Relaxed structures: P63/mmc Ti(0001) on Pa-3 PdAs2(111)

9 cells of Ti(0001) on 1 of PdAs2(111), with [2-1-10] along [10-1]; the film is strained by −3.3% and −3.3% in the plane and +2.1% along its normal. The learned potential PET-MAD placed the film on the substrate, for up to three pairs of terminations. DFT then relaxed up to 6 Å on each side of the interface, with the rest of the substrate held and the rest of the film rigid, and the same atoms of each slab alone.

The interface (As32Pd16Ti45), relaxed in r2SCAN+rVV10:
93
Lattice="8.4995 0 0 -4.2497 7.3608 0 0 0 38.4" pbc="T T F"
As 5.964 0.062 7.234
As 1.323 2.158 7.245
As 5.46 5.129 7.241
As -0.991 1.809 8.153
As 3.175 5.602 8.159
As -2.186 7.305 8.157
As 4.249 2.454 8.596
Pd 4.352 0.031 9.312
Pd 2.1 3.576 9.313
Pd 6.297 3.754 9.312
Pd -4.25 7.36 9.606
As -0.001 4.907 9.858
As 6.338 0.121 10.778
As 1.186 1.809 10.779
As 5.224 5.425 10.78
As 3.174 0.647 11.502
As 6.354 2.423 11.502
As 3.222 4.289 11.504
As 0 4.907 12.341
Pd 0 2.454 12.866
Pd 4.25 2.454 12.866
Pd -2.125 6.134 12.866
Pd 2.125 6.134 12.866
As 0 0 13.39
As 5.238 0.571 14.197
As 2.125 2.539 14.197
As 5.386 4.251 14.197
As -1.153 3.106 15.007
As 2.127 4.805 14.999
As -0.976 6.797 15.001
As 4.248 7.357 15.787
Pd 2.124 1.242 16.313
Pd 6.357 1.215 16.319
Pd 0 4.901 16.343
Pd 4.265 4.897 16.314
As 4.246 2.455 16.953
As 0.967 2.991 17.666
As -2.138 5.017 17.668
As 1.173 6.696 17.667
As -1.045 1.861 18.439
As 3.162 5.51 18.436
As -2.105 7.327 18.429
As 4.246 2.449 19.547
Pd 4.249 0.005 19.798
Pd 2.131 3.671 19.798
Pd 6.367 3.669 19.8
Pd 0.009 0.008 19.862
As -0.002 4.901 20.365
Ti 2.267 6.255 20.813
Ti 0.028 2.261 20.861
Ti -2.298 6.194 20.855
Ti 2.7 1.549 21.705
Ti 5.782 1.575 21.698
Ti 4.239 4.247 21.711
Ti -1.385 4.106 22.38
Ti 1.397 4.112 22.377
Ti 0.009 6.505 22.374
Ti 4.233 7.327 22.929
Ti 4.236 2.451 23.954
Ti 2.688 0.066 24.214
Ti 5.799 0.074 24.226
Ti 1.402 2.281 24.208
Ti 7.087 2.283 24.218
Ti 2.97 4.994 24.232
Ti 5.526 4.98 24.226
Ti 0.002 4.902 24.516
Ti -0.007 1.632 26.565
Ti 2.826 1.632 26.565
Ti 5.659 1.632 26.565
Ti -1.424 4.086 26.565
Ti 1.409 4.086 26.565
Ti 4.242 4.086 26.565
Ti -2.84 6.539 26.565
Ti -0.007 6.539 26.565
Ti 2.826 6.539 26.565
Ti 1.408 2.448 28.963
Ti 4.241 2.448 28.963
Ti 7.074 2.448 28.963
Ti -0.009 4.902 28.963
Ti 2.824 4.902 28.963
Ti 5.658 4.902 28.963
Ti -1.425 7.356 28.963
Ti 1.408 7.356 28.963
Ti 4.241 7.356 28.963
Ti -0.015 1.631 31.182
Ti 2.818 1.631 31.182
Ti 5.651 1.631 31.182
Ti -1.432 4.085 31.182
Ti 1.401 4.085 31.182
Ti 4.234 4.085 31.182
Ti -2.849 6.539 31.182
Ti -0.015 6.539 31.182
Ti 2.818 6.539 31.182

The strained slab of P63/mmc Ti(0001) alone (Ti45), relaxed in r2SCAN+rVV10:
45
Lattice="8.4995 0 0 -4.2497 7.3608 0 0 0 22.4" pbc="T T F"
Ti -0.027 1.637 6.568
Ti 2.806 1.637 6.564
Ti 5.639 1.637 6.567
Ti -1.444 4.09 6.56
Ti 1.39 4.09 6.569
Ti 4.223 4.091 6.567
Ti -2.86 6.543 6.568
Ti -0.028 6.544 6.568
Ti 2.805 6.544 6.564
Ti 1.398 2.45 8.779
Ti 4.228 2.451 8.777
Ti 7.063 2.453 8.777
Ti -0.022 4.903 8.777
Ti 2.813 4.905 8.778
Ti 5.648 4.903 8.777
Ti -1.437 7.36 8.778
Ti 1.398 7.357 8.778
Ti 4.229 7.357 8.777
Ti -0.004 1.624 11.203
Ti 2.829 1.624 11.203
Ti 5.662 1.624 11.203
Ti -1.421 4.077 11.203
Ti 1.413 4.077 11.203
Ti 4.246 4.077 11.203
Ti -2.837 6.531 11.203
Ti -0.004 6.531 11.203
Ti 2.829 6.531 11.203
Ti 1.411 2.44 13.601
Ti 4.244 2.44 13.601
Ti 7.077 2.44 13.601
Ti -0.006 4.893 13.601
Ti 2.828 4.893 13.601
Ti 5.661 4.893 13.601
Ti -1.422 7.347 13.601
Ti 1.411 7.347 13.601
Ti 4.244 7.347 13.601
Ti -0.012 1.623 15.82
Ti 2.821 1.623 15.82
Ti 5.654 1.623 15.82
Ti -1.429 4.077 15.82
Ti 1.404 4.077 15.82
Ti 4.238 4.077 15.82
Ti -2.845 6.53 15.82
Ti -0.012 6.53 15.82
Ti 2.821 6.53 15.82

The interface (As32Pd16Ti45), relaxed in r2SCAN+rVV10:
93
Lattice="8.4995 0 0 -4.2497 7.3608 0 0 0 38.4" pbc="T T F"
As 4.246 7.359 7.204
Pd 2.059 1.185 7.787
Pd 6.438 1.186 7.785
Pd -0.002 4.902 7.83
Pd 4.238 4.981 7.787
As 4.248 2.452 8.061
As 1.042 3.054 8.949
As -2.129 4.93 8.942
As 1.079 6.73 8.947
As -0.935 1.91 9.824
As 3.059 5.601 9.831
As -2.126 7.209 9.826
As 4.249 2.455 10.515
Pd 0 0.001 11.19
Pd 4.259 0.004 11.16
Pd 2.124 3.673 11.159
Pd 6.366 3.685 11.156
As -0.002 4.907 11.689
As 6.375 0.085 12.496
As 1.136 1.797 12.496
As 5.238 5.478 12.496
As 3.113 0.656 13.303
As 6.375 2.368 13.303
As 3.261 4.336 13.303
As 0 4.907 14.11
Pd 0 2.454 14.634
Pd 4.25 2.454 14.634
Pd -2.125 6.134 14.634
Pd 2.125 6.134 14.634
As 4.246 7.353 15.118
As 2.138 2.58 15.941
As 5.209 0.559 15.956
As 5.396 4.252 15.999
As -1.09 3.15 16.796
As 2.134 4.852 16.817
As -0.984 6.735 16.791
As -0.04 0.089 17.534
Pd 2.125 1.21 17.98
Pd 6.292 1.308 18.033
Pd 4.288 4.976 18.118
Pd 0.056 4.907 18.25
As 4.13 2.531 18.845
As 1.441 3.003 19.573
As -2.066 4.907 19.822
As 0.985 6.697 19.76
As 6.796 2.454 20.11
As 3.383 6.189 20.085
As 2.344 0.285 20.221
Ti 3.546 3.793 21.072
Ti 4.724 1.339 21.47
Ti 0.485 3.792 21.69
Ti 7.792 1.138 21.884
Ti -0.709 6.181 21.915
Ti -3.428 6.192 21.973
Ti 1.997 1.564 22.247
Ti 6.263 3.78 22.191
Ti 2.008 6.121 22.196
Ti 4.645 2.868 24.045
Ti 6.195 0.652 24.128
Ti 3.521 0.438 24.199
Ti -0.691 2.844 24.217
Ti 2.006 3.166 24.241
Ti 3.592 5.344 24.227
Ti 0.476 0.417 24.282
Ti 0.485 5.327 24.301
Ti -2.216 5.489 24.34
Ti 2.012 1.311 26.648
Ti 4.845 1.311 26.648
Ti 7.678 1.311 26.648
Ti 0.596 3.765 26.648
Ti 3.429 3.765 26.648
Ti 6.262 3.765 26.648
Ti -0.821 6.218 26.648
Ti 2.012 6.218 26.648
Ti 4.845 6.218 26.648
Ti 0.596 0.491 29.046
Ti 3.43 0.491 29.046
Ti 6.263 0.491 29.046
Ti -0.82 2.945 29.046
Ti 2.013 2.945 29.046
Ti 4.846 2.945 29.046
Ti -2.237 5.398 29.046
Ti 0.596 5.398 29.046
Ti 3.43 5.398 29.046
Ti 2.009 1.304 31.264
Ti 4.842 1.304 31.264
Ti 7.675 1.304 31.264
Ti 0.592 3.757 31.264
Ti 3.426 3.757 31.264
Ti 6.259 3.757 31.264
Ti -0.824 6.211 31.264
Ti 2.009 6.211 31.264
Ti 4.842 6.211 31.264

The interface (As32Pd16Ti45), relaxed in r2SCAN+rVV10:
93
Lattice="8.4995 0 0 -4.2497 7.3608 0 0 0 38.4" pbc="T T F"
As 4.25 2.45 7.176
As 2.139 0.982 7.6
As 6.575 1.349 7.598
As 4.037 5.025 7.602
Pd 0.005 0.003 8.613
Pd 4.275 0.147 8.629
Pd 2.243 3.59 8.624
Pd 6.234 3.623 8.623
As -0.001 4.905 8.957
As 6.374 0.096 9.909
As 1.146 1.802 9.909
As 5.235 5.468 9.906
As 3.124 0.646 10.745
As 6.382 2.385 10.744
As 3.246 4.333 10.742
As 0.001 4.908 11.421
Pd -0.009 2.468 12.086
Pd 4.251 2.454 12.069
Pd -2.107 6.137 12.082
Pd 2.119 6.118 12.083
As 0 0 12.603
As 5.238 0.571 13.41
As 2.125 2.539 13.41
As 5.386 4.251 13.41
As -1.136 3.11 14.217
As 2.125 4.822 14.217
As -0.989 6.79 14.217
As 0 0 15.024
Pd 2.128 1.235 15.549
Pd 0.001 4.908 15.534
Pd 6.365 1.229 15.552
Pd 4.254 4.904 15.551
As 4.249 2.459 16.133
As 1.034 3.067 16.879
As -2.109 4.93 16.876
As 1.071 6.73 16.878
As -0.964 1.907 17.646
As 3.07 5.57 17.638
As -2.114 7.237 17.642
As 4.247 2.455 18.626
Pd 4.249 7.348 18.932
Pd 4.159 0.029 19.044
Pd 6.393 3.595 19.027
Pd 2.192 3.749 19.037
As -0.004 4.907 19.738
As 6.323 0.29 20.105
As 1.333 1.744 20.098
As 5.092 5.33 20.11
Ti 1.314 3.873 21.846
Ti -1.542 4.273 21.833
Ti 0.238 6.551 21.841
Ti 3.03 1.524 21.856
Ti 5.673 1.84 21.889
Ti 4.081 3.963 21.885
Ti 2.979 6.311 21.933
Ti -0.22 1.591 21.98
Ti -2.703 6.759 21.967
Ti 7.045 0.704 24.224
Ti 4.285 0.782 24.196
Ti 1.404 0.891 24.24
Ti 2.823 3.234 24.197
Ti -0.091 3.252 24.173
Ti 5.69 3.276 24.213
Ti 1.485 5.616 24.171
Ti 4.36 5.707 24.223
Ti -1.337 5.78 24.168
Ti 0.005 1.625 26.61
Ti 2.839 1.625 26.61
Ti 5.672 1.625 26.61
Ti -1.411 4.079 26.61
Ti 1.422 4.079 26.61
Ti 4.255 4.079 26.61
Ti -2.828 6.533 26.61
Ti 0.006 6.533 26.61
Ti 2.839 6.533 26.61
Ti 1.423 0.805 29.008
Ti 4.256 0.805 29.008
Ti 7.089 0.805 29.008
Ti 0.006 3.259 29.008
Ti 2.839 3.259 29.008
Ti 5.673 3.259 29.008
Ti -1.41 5.713 29.008
Ti 1.423 5.713 29.008
Ti 4.256 5.713 29.008
Ti 0.002 1.618 31.227
Ti 2.835 1.618 31.227
Ti 5.668 1.618 31.227
Ti -1.414 4.072 31.227
Ti 1.419 4.072 31.227
Ti 4.252 4.072 31.227
Ti -2.831 6.525 31.227
Ti 0.002 6.525 31.227
Ti 2.835 6.525 31.227
